Relaxed surfaces of ThAg2Cd (Fm-3m)

Miller indices refer to the conventional cell with roughly a = 7.1 Å. A slab's termination, or an adsorbate's site, needn't be the most stable one. Unless it was free, the lattice is the bulk crystal's, which may come from another functional.

A (110) slab (6 Ag, 3 Cd and 3 Th atoms), relaxed in r2SCAN:
12
Lattice="5.033 0 0 0 7.1177 0 0 0 20.653" pbc="T T F"
Ag 2.516 1.958 7.699
Ag 2.516 5.159 7.699
Th 0 0 7.854
Cd 0 3.559 8.009
Cd 2.516 0 10.326
Ag 0 1.642 10.326
Th 2.516 3.559 10.326
Ag 0 5.476 10.326
Cd 0 3.559 12.644
Th 0 0 12.799
Ag 2.516 1.958 12.954
Ag 2.516 5.159 12.954

A (110) slab with CO added as an adsorbate (6 Ag, 1 C, 3 Cd, 1 O and 3 Th atoms), relaxed in r2SCAN with the first 8 atoms held:
14
Lattice="5.033 0 0 0 7.1177 0 0 0 20.653" pbc="T T F"
Ag 2.516 1.958 6.449
Ag 2.516 5.159 6.449
Th 0 0 6.604
Cd 0 3.559 6.759
Cd 2.516 0 9.076
Ag 0 1.642 9.076
Th 2.516 3.559 9.076
Ag 0 5.476 9.076
Cd 0.109 3.56 11.335
Ag 2.641 2.148 11.745
Ag 2.639 4.972 11.742
Th 5.015 0 11.83
C 2.748 0.001 12.621
O 1.66 0.001 13.358
